Relaxed crystal structures

Cd2V2O7 (P-1), relaxed in r2SCAN:
{"group": "P-1", "cell": {"a": 6.59, "b": 6.9, "c": 7.01, "alpha": 83.15, "beta": 63.97, "gamma": 79.76}, "sites": [["Cd", "2i", 0.242, 0.3391, 0.3369], ["Cd", "2i", 0.2507, 0.968, 0.7436], ["V", "2i", 0.228, 0.4554, 0.8439], ["V", "2i", 0.2902, 0.8357, 0.2419], ["O", "2i", 0.0507, 0.4146, 0.1319], ["O", "2i", 0.1383, 0.9565, 0.1095], ["O", "2i", 0.1396, 0.6681, 0.4182], ["O", "2i", 0.271, 0.2944, 0.6662], ["O", "2i", 0.3446, 0.0061, 0.3755], ["O", "2i", 0.3811, 0.6452, 0.7455], ["O", "2i", 0.4578, 0.2899, 0.934]]}

GaSBr7 (Pc), relaxed in r2SCAN:
{"group": "Pc", "cell": {"a": 7.341, "b": 6.702, "c": 13.011, "beta": 101.94}, "sites": [["Ga", "2a", 0, 0.0033, 0], ["S", "2a", 0.3732, 0.4066, 0.1587], ["Br", "2a", 0.3061, 0.3827, 0.7764], ["Br", "2a", 0.2885, 0.0759, 0.9561], ["Br", "2a", 0.5416, 0.1722, 0.2577], ["Br", "2a", 0.5914, 0.4414, 0.593], ["Br", "2a", 0.7605, 0.1544, 0.8756], ["Br", "2a", 0.9541, 0.3419, 0.4954], ["Br", "2a", 1.0021, 0.134, 0.1658]]}

Ba3SnO5 (P4/ncc), relaxed in r2SCAN:
{"group": "P4/ncc", "origin": 1, "cell": {"a": 7.511, "c": 12.258}, "sites": [["Ba", "4c", 0, 0.5, -0.0048], ["Ba", "8f", 0.1926, 0.1926, 0.25], ["Sn", "4b", 0, 0, 0], ["O", "4c", 0, 0.5, 0.203], ["O", "16g", 0.0951, 0.1786, 0.8995]]}
